Relaxed surfaces of S2Bi2Te (R-3m)

Miller indices refer to the conventional cell with roughly a = 4.2 Å, c = 57.5 Å. A slab's termination, or an adsorbate's site, needn't be the most stable one. Unless it was free, the lattice is the bulk crystal's, which may come from another functional.

A (0001) slab (4 Bi, 4 S and 2 Te atoms), relaxed in r2SCAN+rVV10:
10
Lattice="4.1365 0 0 -2.0682 3.5823 0 0 0 30.7373" pbc="T T F"
Te 0 0 7.223
Bi 0 2.388 9.052
S 2.068 1.194 10.847
Bi 0 0 12.656
S 0 2.388 14.014
S 2.068 1.194 16.723
Bi 0 0 18.081
S 0 2.388 19.89
Bi 2.068 1.194 21.686
Te 0 0 23.515

A (0001) slab (4 Bi, 4 S and 2 Te atoms), relaxed in r2SCAN+rVV10:
10
Lattice="4.1365 0 0 -2.0682 3.5823 0 0 0 31.2566" pbc="T T F"
S 0 0 7.23
Bi 0 2.388 8.582
S 2.068 1.194 10.397
Bi 0 0 12.183
Te 0 2.388 14.018
Te 2.068 1.194 17.238
Bi 0 0 19.073
S 0 2.388 20.86
Bi 2.068 1.194 22.674
S 0 0 24.027
